Relaxed point defects in BiMg2Li3O6 (C2/m)

Each is one defect in a periodic cell, named by the atoms that it adds and removes. Nearby atoms may have rearranged, and its site needn't be the most stable one. Unless it was free, the lattice is the bulk crystal's, which may come from another functional.

One O vacancy (Bi8Li24Mg16O47), relaxed in r2SCAN+rVV10:
95
Lattice="-3.4652 0 9.7888 10.5415 0 -0.0028 -15.8123 9.1451 0.0042" pbc="T T T"
Mg 7.838 1.494 0.023
Bi -7.913 4.595 0.008
Bi -2.642 4.551 0.006
Mg -7.975 7.652 0.028
Bi 5.083 0 0.236
O 0.942 1.504 1.121
O 3.492 3.007 1.119
O 0.88 4.548 1.137
O -4.391 4.597 1.138
O -1.778 6.138 1.121
O -4.329 7.641 1.122
O 8.81 0 1.157
O 6.187 1.637 1.227
O -1.733 3.051 1.168
O -7.004 6.094 1.169
O -9.625 7.508 1.231
Li 1.801 2.927 2.42
Li -3.486 2.953 2.43
Li -0.839 4.467 2.449
Li -8.757 6.192 2.432
Li -3.47 6.218 2.421
Li 1.539 0 2.536
Li 7.046 0 2.46
Li -0.932 1.6 2.453
Li 4.578 1.879 2.483
Li -6.11 4.678 2.451
Li -11.234 7.267 2.487
Li -6.203 7.545 2.455
O 5.306 0 3.719
O 2.672 1.517 3.71
O 0.033 3.045 3.735
O -5.238 6.101 3.736
O -13.14 7.628 3.714
O 0.03 0 3.758
O -2.59 1.515 3.754
O -5.236 3.062 3.759
O -7.87 4.573 3.752
O -2.6 4.572 3.751
O -10.507 6.083 3.761
O -7.861 7.631 3.755
Bi -1.719 0 4.922
Bi 3.555 0 4.863
Mg -4.354 1.521 4.891
Mg 0.912 1.526 4.904
Mg -6.995 3.047 4.914
Mg -1.719 3.055 4.899
Bi -9.622 4.567 4.892
Bi -4.351 4.579 4.891
Mg -12.266 6.099 4.916
Mg -6.99 6.091 4.901
Mg -14.9 7.619 4.908
Mg -9.624 7.624 4.892
O 1.804 0 6.023
O 7.057 0 6.047
O -0.849 1.531 6.046
O 4.433 1.506 6.034
O -3.482 3.047 6.039
O 1.792 3.05 6.038
O -6.102 4.566 6.034
O -0.831 4.579 6.032
O -8.753 6.098 6.04
O -3.479 6.095 6.039
O -11.379 7.639 6.038
O -6.12 7.614 6.048
Li 5.366 0 7.298
Li -2.65 1.687 7.293
Li -5.285 2.966 7.341
Li 0.122 2.98 7.338
Li -7.844 4.556 7.345
Li -2.573 4.589 7.344
Li -10.556 6.179 7.343
Li -5.148 6.165 7.34
Li -7.921 7.458 7.294
Li 0.128 0 7.386
Li 2.575 1.472 7.445
Li -13.237 7.673 7.449
O -4.354 1.508 8.636
O 0.888 1.591 8.58
O -6.969 3.042 8.631
O -1.766 3.115 8.587
O -9.639 4.585 8.648
O -4.368 4.56 8.647
O -7.037 6.03 8.588
O -12.24 6.103 8.632
O -14.924 7.554 8.584
O -9.625 7.637 8.637
O -1.643 0 8.699
O 3.363 0 8.791
Mg -0.867 1.648 9.586
Mg -6.138 7.497 9.588
Bi -3.459 0 9.781
Mg 1.806 3.031 9.758
Mg -3.48 3.055 9.778
Mg -14.007 6.114 9.762
Mg -8.751 6.09 9.779
